Relaxed structures: GaTe on WSeS

In the stack, the two sheets are strained by up to about 3% to share a cell.

The stack (Ga24S19Se19Te24W19), relaxed in r2SCAN+rVV10:
105
Lattice="14.0972 0 0 -7.0486 12.2085 0 0 0 25.7869" pbc="T T F"
Se 3.709 0.426 6.996
Se 9.278 1.07 6.995
Se 0.74 1.713 7.001
Se 6.307 2.356 6.988
Se 11.872 3 7.001
Se 3.335 3.64 6.994
Se 8.905 4.286 6.993
Se 0.369 4.926 7.002
Se 5.935 5.571 6.992
Se -2.596 6.213 7.003
Se 2.966 6.854 7.001
Se 8.533 7.5 7
Se 0 8.138 7.003
Se 5.564 8.783 7.001
Se -2.968 9.424 7.002
Se 2.598 10.066 7.001
Se -5.936 10.709 7.002
Se -0.37 11.35 6.997
Se 5.194 11.994 7.002
W 0 0 8.705
W 5.566 0.644 8.692
W 11.13 1.287 8.702
W 2.599 1.925 8.697
W 8.161 2.572 8.689
W -0.372 3.212 8.706
W 5.193 3.854 8.689
W 10.756 4.499 8.701
W 2.225 5.138 8.701
W 7.788 5.784 8.695
W -0.742 6.425 8.708
W 4.822 7.067 8.7
W -3.711 7.713 8.705
W 1.855 8.354 8.706
W 7.418 8.996 8.704
W -1.112 9.639 8.704
W 4.452 10.281 8.706
W -4.08 10.924 8.704
W 1.486 11.567 8.699
S 3.718 0.431 10.228
S 9.271 1.078 10.225
S 0.748 1.711 10.235
S 6.308 2.358 10.214
S 11.866 3.001 10.236
S 3.344 3.636 10.223
S 8.896 4.284 10.223
S 0.371 4.923 10.239
S 5.933 5.562 10.221
S -2.6 6.213 10.238
S 2.968 6.849 10.234
S 8.527 7.494 10.233
S 0.001 8.141 10.241
S 5.563 8.777 10.237
S -2.967 9.428 10.238
S 2.598 10.069 10.237
S -5.936 10.709 10.238
S -0.367 11.358 10.228
S 5.193 11.999 10.238
Te 2.653 0.169 13.838
Te 9.711 0.164 13.839
Te -0.864 2.204 13.833
Te 2.654 4.244 13.84
Te 9.716 4.238 13.842
Te -0.864 6.275 13.831
Te 6.187 6.281 13.844
Te -4.387 8.31 13.834
Te 2.659 8.311 13.833
Te -0.868 10.338 13.837
Te 6.185 10.345 13.832
Te 6.182 2.202 13.851
Ga 0.309 0.169 15.097
Ga 7.36 0.165 15.098
Ga 3.831 2.205 15.1
Ga 10.886 2.204 15.099
Ga 0.308 4.24 15.097
Ga 7.361 4.24 15.098
Ga -3.211 6.275 15.098
Ga 3.832 6.276 15.098
Ga 0.31 8.308 15.099
Ga 7.36 8.312 15.099
Ga -3.215 10.34 15.097
Ga 3.835 10.341 15.097
Ga 0.31 0.17 17.524
Ga 7.36 0.169 17.524
Ga 3.833 2.207 17.527
Ga 10.883 2.206 17.527
Ga 0.309 4.238 17.524
Ga 7.359 4.239 17.524
Ga -3.213 6.275 17.524
Ga 3.835 6.275 17.524
Ga 0.31 8.31 17.527
Ga 7.359 8.312 17.527
Ga -3.215 10.343 17.524
Ga 3.835 10.342 17.524
Te 2.659 0.17 18.787
Te 9.708 0.169 18.787
Te -0.864 2.205 18.788
Te 6.184 2.205 18.786
Te 2.659 4.24 18.787
Te 9.708 4.24 18.787
Te -0.865 6.274 18.788
Te 6.184 6.274 18.786
Te -4.388 8.309 18.788
Te 2.66 8.309 18.788
Te -0.865 10.344 18.788
Te 6.183 10.344 18.789
